Relaxed structures from a DFT study of Mo(CH3NCH2)(N(CH3)2)3 adsorbed on Mo(110) precovered with 24.0 B per nm²

They can include metastable forms and reference structures, such as a clean host or a free molecule. Learned potentials proposed many of the starting structures, and made any amorphous part.

A slab (B42C8H23Mo101N4), relaxed in rev-vdW-DF2 with the first 50 atoms held:
178
Lattice="13.6343 0 0 -4.5448 12.8545 0 0 0 27.5" pbc="T T F"
Mo 0 0 6
Mo 2.727 0 6
Mo 5.454 0 6
Mo 8.181 0 6
Mo 10.907 0 6
Mo -0.909 2.571 6
Mo 1.818 2.571 6
Mo 4.545 2.571 6
Mo 7.272 2.571 6
Mo 9.998 2.571 6
Mo -1.818 5.142 6
Mo 0.909 5.142 6
Mo 3.636 5.142 6
Mo 6.363 5.142 6
Mo 9.089 5.142 6
Mo -2.727 7.713 6
Mo 0 7.713 6
Mo 2.727 7.713 6
Mo 5.454 7.713 6
Mo 8.181 7.713 6
Mo -3.636 10.284 6
Mo -0.909 10.284 6
Mo 1.818 10.284 6
Mo 4.545 10.284 6
Mo 7.272 10.284 6
Mo 0.909 1.286 8.226
Mo 3.636 1.286 8.226
Mo 6.363 1.286 8.226
Mo 9.089 1.286 8.226
Mo 11.816 1.286 8.226
Mo 0 3.856 8.226
Mo 2.727 3.856 8.226
Mo 5.454 3.856 8.226
Mo 8.181 3.856 8.226
Mo 10.907 3.856 8.226
Mo -0.909 6.427 8.226
Mo 1.818 6.427 8.226
Mo 4.545 6.427 8.226
Mo 7.272 6.427 8.226
Mo 9.999 6.427 8.226
Mo -1.818 8.998 8.226
Mo 0.909 8.998 8.226
Mo 3.636 8.998 8.226
Mo 6.363 8.998 8.226
Mo 9.089 8.998 8.226
Mo -2.727 11.569 8.226
Mo 0 11.569 8.226
Mo 2.727 11.569 8.226
Mo 5.454 11.569 8.226
Mo 8.181 11.569 8.226
Mo 8.245 0.041 10.268
Mo 9.045 5.107 10.332
Mo 2.772 0.094 10.374
Mo 12.699 2.542 10.43
Mo 7.208 2.554 10.402
Mo 10.034 2.563 10.381
Mo 6.365 5.149 10.441
Mo 11.807 5.129 10.388
Mo -2.702 7.787 10.388
Mo 1.775 10.183 10.412
Mo 5.434 0.008 10.47
Mo 1.8 2.596 10.506
Mo 4.539 2.584 10.497
Mo 0.863 5.135 10.476
Mo 3.637 5.13 10.474
Mo -0.03 7.69 10.546
Mo 2.705 7.674 10.522
Mo 5.472 7.731 10.498
Mo 8.15 7.761 10.458
Mo 4.612 10.2 10.497
Mo -3.621 10.325 10.506
Mo -0.866 10.305 10.491
Mo 6.394 12.791 10.489
Mo -4.531 12.852 10.528
Mo 7.305 10.273 10.611
Mo 2.906 11.611 12.178
Mo 9.971 6.457 12.311
Mo 9.099 1.291 12.496
Mo 8.162 3.679 12.526
Mo -2.386 11.92 12.511
Mo 11.787 1.258 12.645
Mo -0.258 3.803 12.622
Mo 4.635 6.483 12.64
Mo 2.614 3.883 12.746
Mo 5.415 3.861 12.741
Mo 10.678 3.951 12.677
Mo 1.836 6.312 12.724
Mo 7.339 6.275 12.704
Mo 6.52 1.132 12.771
Mo 0.923 1.367 12.801
Mo -1.081 6.356 12.818
Mo -1.938 9.204 12.78
Mo 3.787 1.375 12.856
Mo 0.82 8.743 12.923
Mo 9.054 8.908 12.925
Mo 3.471 9.051 12.918
Mo 0.255 11.414 12.933
Mo 8.408 11.542 12.94
Mo 6.365 8.94 12.951
Mo 5.527 11.454 13.026
B 1.978 10.463 13.846
B 8.98 5.223 14.05
B -3.381 10.644 14.045
B 3.786 12.672 14.017
B 10.914 7.467 14.134
B 10.266 2.183 14.174
B 6.902 2.867 14.209
B 3.545 10.963 14.252
B 2.119 12.135 14.301
B 10.039 0.515 14.384
B 11.715 2.981 14.416
B 7.323 4.494 14.403
B 4.237 5.003 14.415
B 5.96 5.468 14.437
B 10.618 5.755 14.42
B 7.772 7.847 14.414
B -1.624 10.851 14.4
B -3.651 12.366 14.381
B 6.962 12.54 14.374
B 5.202 0.323 14.464
B 13.053 0.367 14.499
B 2.285 0.625 14.515
B -0.468 2.087 14.49
B 5.377 2.139 14.499
B 2.433 2.354 14.497
B 0.966 3.186 14.472
B 4.001 3.182 14.498
B -1.652 4.713 14.47
B 0.148 5.104 14.454
B 3.378 6.702 14.545
B 9.236 6.959 14.45
B 6.21 7.198 14.496
B -1.034 7.931 14.468
B 4.705 7.986 14.46
B -0.573 9.583 14.523
B -0.926 12.519 14.486
B 0.357 6.821 14.56
B 1.918 7.593 14.627
B 4.81 9.78 14.682
B -0.516 3.653 15.122
B 0.437 8.405 15.361
B 4.913 6.419 15.46
C 4.953 9.97 16.29
H 1.708 10.644 16.478
Mo 2.949 7.624 16.638
H 5.961 9.634 16.611
H 4.912 11.043 16.559
H 1.064 5.424 16.799
N 0.835 8.727 16.804
H -0.038 10.67 16.848
H 3.836 4.508 16.989
N 4.859 6.379 16.964
N 3.905 9.274 17.052
C 0.922 10.181 17.085
H 5.594 4.405 17.196
H 6.246 7.967 17.242
C 4.697 4.992 17.461
H 6.904 6.34 17.515
H -0.405 7.127 17.461
C 6.016 6.982 17.654
C -0.172 8.161 17.731
H -1.103 8.749 17.652
C 1.39 5.42 17.852
H 1.888 4.45 18.043
N 2.292 6.526 18.126
H 1.144 10.336 18.15
C 3.771 9.802 18.405
H 3.563 10.886 18.381
H 0.486 5.463 18.489
H 4.58 4.994 18.553
H 5.809 7.071 18.732
H 0.193 8.205 18.769
H 2.953 9.308 18.949
H 4.709 9.65 18.973
C 2.722 6.591 19.507
H 3.615 7.221 19.617
H 2.956 5.586 19.904
H 1.925 7.017 20.149

A slab (B42C8H23Mo101N4, net moment 0.4 μB), relaxed in rev-vdW-DF2 with the first 50 atoms held:
178
Lattice="13.6343 0 0 -4.5448 12.8545 0 0 0 27.5" pbc="T T F"
Mo 0 0 6
Mo 2.727 0 6
Mo 5.454 0 6
Mo 8.181 0 6
Mo 10.907 0 6
Mo -0.909 2.571 6
Mo 1.818 2.571 6
Mo 4.545 2.571 6
Mo 7.272 2.571 6
Mo 9.998 2.571 6
Mo -1.818 5.142 6
Mo 0.909 5.142 6
Mo 3.636 5.142 6
Mo 6.363 5.142 6
Mo 9.089 5.142 6
Mo -2.727 7.713 6
Mo 0 7.713 6
Mo 2.727 7.713 6
Mo 5.454 7.713 6
Mo 8.181 7.713 6
Mo -3.636 10.284 6
Mo -0.909 10.284 6
Mo 1.818 10.284 6
Mo 4.545 10.284 6
Mo 7.272 10.284 6
Mo 0.909 1.286 8.226
Mo 3.636 1.286 8.226
Mo 6.363 1.286 8.226
Mo 9.089 1.286 8.226
Mo 11.816 1.286 8.226
Mo 0 3.856 8.226
Mo 2.727 3.856 8.226
Mo 5.454 3.856 8.226
Mo 8.181 3.856 8.226
Mo 10.907 3.856 8.226
Mo -0.909 6.427 8.226
Mo 1.818 6.427 8.226
Mo 4.545 6.427 8.226
Mo 7.272 6.427 8.226
Mo 9.999 6.427 8.226
Mo -1.818 8.998 8.226
Mo 0.909 8.998 8.226
Mo 3.636 8.998 8.226
Mo 6.363 8.998 8.226
Mo 9.089 8.998 8.226
Mo -2.727 11.569 8.226
Mo 0 11.569 8.226
Mo 2.727 11.569 8.226
Mo 5.454 11.569 8.226
Mo 8.181 11.569 8.226
Mo 8.237 0.029 10.287
Mo 9.048 5.098 10.327
Mo 2.769 0.1 10.36
Mo 12.692 2.537 10.415
Mo 7.217 2.56 10.433
Mo 10.002 2.57 10.403
Mo 6.381 5.139 10.447
Mo 11.795 5.124 10.383
Mo -2.708 7.777 10.409
Mo 8.151 7.761 10.444
Mo 1.774 10.207 10.415
Mo 1.801 2.601 10.5
Mo 4.546 2.575 10.484
Mo 0.875 5.138 10.481
Mo 3.645 5.136 10.476
Mo -0.037 7.672 10.505
Mo 2.714 7.681 10.502
Mo 5.459 7.737 10.494
Mo 4.632 10.209 10.49
Mo -3.609 10.322 10.51
Mo -0.869 10.306 10.492
Mo 6.39 12.799 10.483
Mo -4.518 12.851 10.53
Mo 0.886 12.852 10.49
Mo 7.32 10.279 10.597
Mo 2.931 11.581 12.215
Mo 9.91 6.409 12.335
Mo 9.086 1.315 12.509
Mo -2.321 11.935 12.509
Mo 11.794 1.252 12.634
Mo -0.257 3.775 12.601
Mo 7.347 6.328 12.598
Mo 4.662 6.443 12.644
Mo 5.369 3.836 12.698
Mo 8.12 3.762 12.687
Mo 10.687 3.927 12.674
Mo 6.517 1.105 12.754
Mo 0.943 1.357 12.791
Mo 2.615 3.876 12.763
Mo -1.068 6.333 12.76
Mo 1.875 6.313 12.768
Mo 0.784 8.738 12.8
Mo 3.49 8.964 12.811
Mo -1.923 9.243 12.824
Mo 3.796 1.368 12.852
Mo 6.442 8.901 12.927
Mo 9.11 8.888 12.909
Mo 8.441 11.532 12.929
Mo 5.556 11.447 13.018
Mo 0.304 11.361 13.057
B 2.042 10.378 13.888
B -3.34 10.659 14.032
B 3.817 12.646 14.037
B 6.862 2.845 14.147
B 10.964 7.477 14.083
B 10.303 2.176 14.166
B 8.984 5.271 14.187
B 3.619 10.898 14.339
B 2.164 12.081 14.337
B 10.049 0.506 14.372
B 11.752 2.982 14.407
B -1.596 4.717 14.432
B 4.272 4.995 14.44
B 0.242 5.08 14.372
B 10.714 5.783 14.375
B 9.288 7 14.444
B -0.962 7.928 14.369
B 4.888 9.77 14.384
B -1.569 10.847 14.41
B -3.623 12.378 14.352
B 6.985 12.544 14.355
B 5.228 0.314 14.477
B 13.073 0.369 14.478
B 2.303 0.63 14.528
B -0.44 2.087 14.478
B 5.376 2.117 14.492
B 2.454 2.352 14.497
B 0.991 3.183 14.455
B 4.011 3.197 14.512
B 6.024 5.454 14.47
B 0.388 6.826 14.465
B 3.405 7.027 14.483
B 6.3 7.169 14.527
B 4.838 8.066 14.452
B -0.911 12.523 14.515
B -0.471 9.596 14.641
B 1.897 7.679 14.698
B 7.852 8.059 14.828
B 7.464 4.355 14.921
B -0.475 3.663 15.104
B 0.474 8.36 15.222
B 4.816 6.498 15.419
H 9.301 10.219 16.041
H 9.723 3.516 16.17
N 7.953 8.603 16.232
Mo 7.811 6.238 16.268
N 7.679 4.03 16.417
H 10.08 8.64 16.35
H 8.645 2.154 16.524
H 6.856 10.399 16.473
H 5.878 8.912 16.571
C 9.215 9.269 16.597
H 10.699 5.132 16.724
C 8.852 3.213 16.758
H 5.592 3.966 16.843
C 6.842 9.354 16.832
H 6.421 2.396 16.879
C 4.881 6.535 17.012
C 6.519 3.464 17.135
H 4.224 5.745 17.434
H 4.465 7.489 17.405
N 6.244 6.33 17.498
C 10.545 5.715 17.634
N 9.246 6.372 17.643
H -2.287 6.477 17.68
H 9.222 9.508 17.668
H 9.075 3.304 17.832
H 6.947 9.358 17.929
H 6.68 3.557 18.219
H 10.667 5.052 18.512
C 9.171 7.221 18.825
H 8.255 7.82 18.84
C 6.252 6.063 18.929
H 10.046 7.892 18.886
H 5.467 5.33 19.189
H 7.217 5.67 19.266
H 6.027 6.987 19.497
H 9.189 6.594 19.737

A slab (B42C8H23Mo101N4), relaxed in rev-vdW-DF2 with the first 50 atoms held:
178
Lattice="13.6343 0 0 -4.5448 12.8545 0 0 0 27.5" pbc="T T F"
Mo 0 0 6
Mo 2.727 0 6
Mo 5.454 0 6
Mo 8.181 0 6
Mo 10.907 0 6
Mo -0.909 2.571 6
Mo 1.818 2.571 6
Mo 4.545 2.571 6
Mo 7.272 2.571 6
Mo 9.998 2.571 6
Mo -1.818 5.142 6
Mo 0.909 5.142 6
Mo 3.636 5.142 6
Mo 6.363 5.142 6
Mo 9.089 5.142 6
Mo -2.727 7.713 6
Mo 0 7.713 6
Mo 2.727 7.713 6
Mo 5.454 7.713 6
Mo 8.181 7.713 6
Mo -3.636 10.284 6
Mo -0.909 10.284 6
Mo 1.818 10.284 6
Mo 4.545 10.284 6
Mo 7.272 10.284 6
Mo 0.909 1.286 8.226
Mo 3.636 1.286 8.226
Mo 6.363 1.286 8.226
Mo 9.089 1.286 8.226
Mo 11.816 1.286 8.226
Mo 0 3.856 8.226
Mo 2.727 3.856 8.226
Mo 5.454 3.856 8.226
Mo 8.181 3.856 8.226
Mo 10.907 3.856 8.226
Mo -0.909 6.427 8.226
Mo 1.818 6.427 8.226
Mo 4.545 6.427 8.226
Mo 7.272 6.427 8.226
Mo 9.999 6.427 8.226
Mo -1.818 8.998 8.226
Mo 0.909 8.998 8.226
Mo 3.636 8.998 8.226
Mo 6.363 8.998 8.226
Mo 9.089 8.998 8.226
Mo -2.727 11.569 8.226
Mo 0 11.569 8.226
Mo 2.727 11.569 8.226
Mo 5.454 11.569 8.226
Mo 8.181 11.569 8.226
Mo 8.23 0.043 10.273
Mo 9.037 5.103 10.322
Mo -2.68 7.777 10.347
Mo 12.713 2.543 10.422
Mo 7.197 2.554 10.413
Mo 10.03 2.567 10.379
Mo 11.819 5.12 10.376
Mo 6.364 5.153 10.444
Mo 1.766 10.204 10.4
Mo 0.003 0.002 10.528
Mo 2.755 0.039 10.502
Mo 5.421 0.019 10.502
Mo 1.814 2.564 10.513
Mo 4.524 2.58 10.516
Mo 0.878 5.136 10.489
Mo 3.642 5.136 10.482
Mo -0.021 7.682 10.512
Mo 2.706 7.682 10.509
Mo 5.473 7.736 10.497
Mo 8.145 7.779 10.468
Mo 4.614 10.218 10.472
Mo -3.636 10.326 10.494
Mo -0.875 10.311 10.481
Mo 6.395 12.803 10.482
Mo 7.294 10.297 10.563
Mo 2.922 11.621 12.195
Mo 9.993 6.468 12.27
Mo 9.101 1.292 12.47
Mo 8.161 3.667 12.54
Mo 11.795 1.308 12.646
Mo -0.262 3.799 12.632
Mo 2.607 3.864 12.725
Mo 5.429 3.904 12.729
Mo 10.678 3.98 12.662
Mo 7.364 6.279 12.696
Mo 4.639 6.533 12.69
Mo -1.891 9.139 12.679
Mo -2.581 11.71 12.667
Mo 1.864 6.315 12.754
Mo -1.049 6.364 12.787
Mo 9.088 8.932 12.794
Mo 3.503 9.027 12.761
Mo 6.53 1.12 12.88
Mo 0.921 1.332 12.852
Mo 0.831 8.76 12.869
Mo 6.394 8.957 12.926
Mo 0.285 11.433 12.944
Mo 8.327 11.597 12.884
Mo 3.818 1.365 12.964
Mo 5.55 11.504 12.995
B 2.039 10.42 13.831
B 9 5.244 14.019
B 3.793 12.695 14.037
B 10.929 7.493 14.056
B 10.235 2.223 14.158
B 6.912 2.908 14.229
B 7.816 7.898 14.343
B 3.597 10.955 14.32
B 2.158 12.091 14.279
B 9.984 0.559 14.41
B 5.366 2.26 14.402
B 11.689 3.026 14.411
B 7.322 4.534 14.39
B 4.21 5.038 14.44
B 10.62 5.791 14.396
B 9.251 6.983 14.375
B -0.997 7.931 14.41
B -0.496 9.575 14.408
B 4.865 9.837 14.402
B -1.548 10.793 14.389
B -0.996 12.482 14.378
B 6.911 12.607 14.386
B 12.987 0.433 14.485
B -0.493 2.147 14.464
B 2.42 2.404 14.515
B 0.953 3.22 14.502
B 3.985 3.263 14.482
B -1.655 4.75 14.458
B 0.16 5.113 14.47
B 5.965 5.516 14.457
B 6.255 7.252 14.474
B 4.802 8.159 14.502
B -3.701 12.542 14.522
B 2.28 0.679 14.572
B 0.359 6.816 14.562
B 3.363 7.08 14.578
B 1.842 7.649 14.614
B 5.228 0.227 14.767
B -3.186 10.98 14.986
B -0.539 3.688 15.134
B 4.835 6.54 15.146
B 0.428 8.429 15.343
H -2.443 8.576 16.324
N -3.489 10.428 16.334
N 5.066 0.132 16.364
H 9.411 8.448 16.384
Mo -1.382 11.635 16.408
H 0.861 1.026 16.636
H 1.996 11.465 16.632
H 3.878 1.889 16.655
C 10.282 9.021 16.737
H 8.067 10.39 16.721
H 8.789 12.015 16.736
C 0.582 9.136 16.805
H 1.548 9.672 16.806
H 5.634 2.116 16.882
H 7.103 0.259 16.979
C 4.789 1.428 17.046
C 8.957 10.974 17.018
C 1.702 12.422 17.067
N -0.503 10.049 17.262
C 1.302 1.003 17.636
H 0.697 8.337 17.56
N -2.194 12.852 17.74
H 1.728 2.004 17.845
H 10.307 8.963 17.835
H 4.687 1.249 18.125
H 9.089 10.891 18.109
H 1.458 12.284 18.132
H 0.505 0.817 18.382
C -0.907 9.694 18.62
H -1.105 8.61 18.69
H -1.821 10.222 18.921
C -1.746 12.766 19.126
H -0.805 12.209 19.223
H -0.109 9.932 19.351
H 2.963 0.926 19.531
H -2.51 12.281 19.765

A slab (B42Mo100), relaxed in rev-vdW-DF2 with the first 50 atoms held:
142
Lattice="13.6343 0 0 -4.5448 12.8545 0 0 0 27.5" pbc="T T F"
Mo 0 0 6
Mo 2.727 0 6
Mo 5.454 0 6
Mo 8.181 0 6
Mo 10.907 0 6
Mo -0.909 2.571 6
Mo 1.818 2.571 6
Mo 4.545 2.571 6
Mo 7.272 2.571 6
Mo 9.998 2.571 6
Mo -1.818 5.142 6
Mo 0.909 5.142 6
Mo 3.636 5.142 6
Mo 6.363 5.142 6
Mo 9.089 5.142 6
Mo -2.727 7.713 6
Mo 0 7.713 6
Mo 2.727 7.713 6
Mo 5.454 7.713 6
Mo 8.181 7.713 6
Mo -3.636 10.284 6
Mo -0.909 10.284 6
Mo 1.818 10.284 6
Mo 4.545 10.284 6
Mo 7.272 10.284 6
Mo 0.909 1.286 8.226
Mo 3.636 1.286 8.226
Mo 6.363 1.286 8.226
Mo 9.089 1.286 8.226
Mo 11.816 1.286 8.226
Mo 0 3.856 8.226
Mo 2.727 3.856 8.226
Mo 5.454 3.856 8.226
Mo 8.181 3.856 8.226
Mo 10.907 3.856 8.226
Mo -0.909 6.427 8.226
Mo 1.818 6.427 8.226
Mo 4.545 6.427 8.226
Mo 7.272 6.427 8.226
Mo 9.999 6.427 8.226
Mo -1.818 8.998 8.226
Mo 0.909 8.998 8.226
Mo 3.636 8.998 8.226
Mo 6.363 8.998 8.226
Mo 9.089 8.998 8.226
Mo -2.727 11.569 8.226
Mo 0 11.569 8.226
Mo 2.727 11.569 8.226
Mo 5.454 11.569 8.226
Mo 8.181 11.569 8.226
Mo 8.237 0.025 10.288
Mo 9.044 5.101 10.325
Mo 2.769 0.101 10.363
Mo 7.207 2.545 10.406
Mo 12.703 2.541 10.419
Mo 10.028 2.557 10.381
Mo 6.362 5.148 10.446
Mo 11.806 5.12 10.375
Mo -2.7 7.791 10.388
Mo 1.769 10.202 10.418
Mo 0.022 0 10.531
Mo 1.805 2.602 10.509
Mo 4.541 2.581 10.499
Mo 0.878 5.14 10.488
Mo 3.641 5.136 10.489
Mo -0.034 7.673 10.506
Mo 2.715 7.684 10.51
Mo 5.466 7.732 10.522
Mo 8.139 7.765 10.461
Mo 4.623 10.21 10.483
Mo -3.618 10.326 10.51
Mo -0.873 10.309 10.495
Mo 6.395 12.798 10.483
Mo 0.882 12.851 10.493
Mo 7.31 10.283 10.59
Mo 2.916 11.587 12.215
Mo 9.96 6.441 12.291
Mo 9.1 1.298 12.503
Mo 8.166 3.681 12.53
Mo -2.35 11.932 12.506
Mo 11.799 1.274 12.627
Mo -0.252 3.793 12.606
Mo 5.431 3.835 12.74
Mo 10.684 3.945 12.673
Mo 7.345 6.255 12.683
Mo 4.609 6.472 12.699
Mo 6.529 1.109 12.788
Mo 0.943 1.371 12.793
Mo 2.641 3.907 12.788
Mo -1.081 6.342 12.762
Mo 1.845 6.333 12.78
Mo 0.751 8.754 12.804
Mo 3.44 8.983 12.842
Mo -1.953 9.237 12.818
Mo 3.797 1.381 12.858
Mo 9.07 8.908 12.907
Mo 8.426 11.553 12.941
Mo 6.399 8.914 12.954
Mo 0.28 11.377 13.037
Mo 5.543 11.483 13.001
B 2.015 10.398 13.896
B 8.995 5.221 14.043
B -3.372 10.661 14.038
B 3.794 12.667 14.036
B 10.921 7.468 14.085
B 10.285 2.192 14.175
B 6.922 2.852 14.215
B 3.596 10.926 14.345
B 2.145 12.09 14.338
B 10.04 0.525 14.389
B 11.736 3 14.417
B 7.314 4.487 14.402
B -1.621 4.733 14.448
B 4.244 4.926 14.435
B 0.215 5.103 14.388
B 10.638 5.764 14.4
B 9.261 6.945 14.444
B 7.803 7.827 14.399
B -1.01 7.931 14.378
B 4.891 9.83 14.402
B -1.609 10.858 14.404
B -3.638 12.38 14.366
B 6.97 12.567 14.355
B 5.218 0.316 14.475
B 13.064 0.39 14.471
B 2.289 0.629 14.527
B -0.45 2.107 14.476
B 5.399 2.119 14.519
B 2.441 2.352 14.492
B 0.983 3.2 14.462
B 4.023 3.154 14.516
B 5.95 5.465 14.478
B 0.354 6.85 14.483
B 3.352 7.181 14.544
B 6.237 7.194 14.493
B 4.817 8.141 14.507
B -0.924 12.529 14.505
B -0.524 9.61 14.643
B 1.836 7.755 14.695
B -0.488 3.679 15.108
B 4.777 6.489 15.116
B 0.405 8.384 15.236
